Relaxed surfaces of P2Zr4Te4Ga (P2/m)

Miller indices refer to the conventional cell with roughly a = 6.6 Å, b = 3.8 Å, c = 10.7 Å, beta = 90.4°. A slab's termination, or an adsorbate's site, needn't be the most stable one. Unless it was free, the lattice is the bulk crystal's, which may come from another functional.

A (001) slab with O added as an adsorbate (2 Ga, 1 O, 4 P, 8 Te and 8 Zr atoms), relaxed in r2SCAN with the first 13 atoms held:
23
Lattice="6.7079 0 0 0 7.7911 0 0 0 25.5419" pbc="T T F"
Ga 6.684 0 6.441
Te 2.269 0 8.218
Te 5.562 1.982 8.23
Te 2.226 3.896 8.234
Te 5.562 5.809 8.23
Zr 4.5 0 10.131
Zr 1.116 1.955 10.108
Zr 1.116 5.836 10.108
Zr 4.431 3.896 10.161
P 0.013 0 11.517
P 3.354 1.948 11.521
P 6.695 3.896 11.524
P 3.354 5.843 11.521
Zr 5.589 1.973 12.946
Zr 5.614 5.966 12.867
Zr 2.241 7.784 12.862
Zr 2.697 3.804 13.28
O 4.212 2.764 14.15
Te 1.126 5.89 14.717
Te 1.069 1.967 14.876
Te 4.376 7.779 15.038
Te 4.417 5.011 15.41
Ga 0.29 4.061 16.745

A (001) slab (2 Ga, 4 P, 8 Te and 8 Zr atoms), relaxed in r2SCAN with the first 13 atoms held:
22
Lattice="6.7079 0 0 0 7.7911 0 0 0 25.5419" pbc="T T F"
Ga 6.684 0 6.441
Te 2.269 0 8.218
Te 5.562 1.982 8.23
Te 2.226 3.896 8.234
Te 5.562 5.809 8.23
Zr 4.5 0 10.131
Zr 1.116 1.955 10.108
Zr 1.116 5.836 10.108
Zr 4.431 3.896 10.161
P 0.013 0 11.517
P 3.354 1.948 11.521
P 6.695 3.896 11.524
P 3.354 5.843 11.521
Zr 5.593 1.941 12.934
Zr 2.209 3.893 12.913
Zr 5.597 5.854 12.93
Zr 2.279 7.79 12.879
Te 1.147 1.909 14.811
Te 4.447 3.894 14.822
Te 1.15 5.877 14.81
Te 4.488 7.789 14.808
Ga 0.031 3.89 16.603
